Relaxed structures from a DFT study of gaseous Mo(C2Me2)(CO)4; name: (2-butyne)tetracarbonylmolybdenum

They can include metastable forms and fragments. An ion may have rearranged or come apart. Learned potentials proposed many of the starting structures.

The neutral form of Mo(C2Me2)(CO)4 (8 C, 6 H, 1 Mo and 4 O atoms, singlet), relaxed in ωB97X-D3(BJ):
19
pbc="F F F"
Mo -0.003 1.042 -0.276
C -1.271 -1.395 1.759
C -0.445 -0.768 0.69
C 0.447 -1.007 -0.22
C 1.277 -2.076 -0.841
H -1.057 -0.93 2.734
H -1.077 -2.476 1.835
H -2.342 -1.244 1.557
H 2.348 -1.842 -0.737
H 1.085 -3.056 -0.375
H 1.066 -2.152 -1.918
C -1.099 2.045 -1.613
O -1.773 2.534 -2.403
C 1.089 2.579 0.387
O 1.762 3.396 0.831
C -1.401 1.656 1.091
O -2.182 1.988 1.854
C 1.396 0.9 -1.766
O 2.179 0.806 -2.59

The cation of Mo(C2Me2)(CO)4 (8 C, 6 H, 1 Mo and 4 O atoms, charge +1, doublet), relaxed in ωB97X-D3(BJ):
19
pbc="F F F"
Mo -0.045 1.048 -0.339
C -1.221 -1.278 1.819
C -0.415 -0.686 0.717
C 0.493 -0.938 -0.18
C 1.371 -1.997 -0.744
H -1.042 -0.743 2.763
H -0.96 -2.337 1.957
H -2.296 -1.206 1.594
H 2.43 -1.712 -0.658
H 1.217 -2.947 -0.211
H 1.154 -2.153 -1.812
C -1.304 1.805 -1.833
O -2.018 2.119 -2.649
C 1.095 2.664 0.361
O 1.755 3.467 0.801
C -1.502 1.599 1.039
O -2.294 1.866 1.8
C 1.397 0.798 -1.815
O 2.184 0.63 -2.609

The anion of Mo(C2Me2)(CO)4 (8 C, 6 H, 1 Mo and 4 O atoms, charge -1, doublet), relaxed in ωB97X-D3(BJ):
19
pbc="F F F"
Mo 0.001 1.082 -0.288
C -1.26 -1.412 1.74
C -0.444 -0.752 0.684
C 0.451 -0.991 -0.225
C 1.265 -2.089 -0.817
H -1.061 -0.956 2.725
H -1.059 -2.498 1.814
H -2.336 -1.273 1.541
H 2.341 -1.87 -0.713
H 1.063 -3.068 -0.344
H 1.066 -2.179 -1.898
C -1.303 1.633 -1.697
O -2.025 2.067 -2.509
C 1.296 2.268 0.665
O 2.011 3.054 1.155
C -1.341 1.954 0.954
O -2.109 2.43 1.672
C 1.338 1.257 -1.8
O 2.105 1.34 -2.66

The neutral form of Mo(C2Me2)(CO)3 (7 C, 6 H, 1 Mo and 3 O atoms, singlet), relaxed in ωB97X-D3(BJ):
17
pbc="F F F"
Mo -0.498 1.08 -0.498
C 0.726 -2.082 -0.235
C 0.292 -0.73 0.203
C 0.154 0.088 1.201
C 0.368 0.197 2.676
H 1.574 -2.006 -0.932
H 1.034 -2.695 0.627
H -0.084 -2.602 -0.768
H -0.088 1.1 3.107
H -0.048 -0.683 3.192
H 1.449 0.23 2.888
C 0.427 2.49 -1.569
O 1.058 3.24 -2.169
C -0.34 -0.034 -2.084
O -0.24 -0.712 -3.008
C -2.347 1.493 -1.147
O -3.437 1.627 -1.483

The cation of Mo(C2Me2)(CO)3 (7 C, 6 H, 1 Mo and 3 O atoms, charge +1, doublet), relaxed in ωB97X-D3(BJ):
17
pbc="F F F"
Mo -0.441 1.027 -0.458
C 0.748 -2.159 -0.336
C 0.337 -0.824 0.16
C 0.194 -0.011 1.153
C 0.293 0.332 2.597
H 1.55 -2.065 -1.083
H 1.109 -2.779 0.498
H -0.098 -2.669 -0.82
H -0.045 1.355 2.818
H -0.321 -0.371 3.18
H 1.34 0.232 2.924
C 0.601 2.562 -1.452
O 1.256 3.317 -1.976
C -0.301 -0.052 -2.092
O -0.213 -0.696 -3.026
C -2.453 1.367 -0.931
O -3.557 1.433 -1.157

The anion of Mo(C2Me2)(CO)3 (7 C, 6 H, 1 Mo and 3 O atoms, charge -1, doublet), relaxed in ωB97X-D3(BJ):
17
pbc="F F F"
Mo 0.145 0.136 -1.289
C 0.447 1.971 1.689
C 0.217 0.911 0.652
C -0.167 -0.357 0.705
C -0.55 -1.357 1.745
H 1.487 2.334 1.644
H -0.197 2.845 1.496
H 0.249 1.619 2.721
H -0.529 -0.936 2.77
H 0.131 -2.225 1.718
H -1.563 -1.75 1.556
C 1.683 -0.113 -2.494
O 2.63 -0.324 -3.146
C -1.059 0.726 -2.733
O -1.846 1.046 -3.536
C -0.38 -1.71 -1.663
O -0.698 -2.815 -1.836
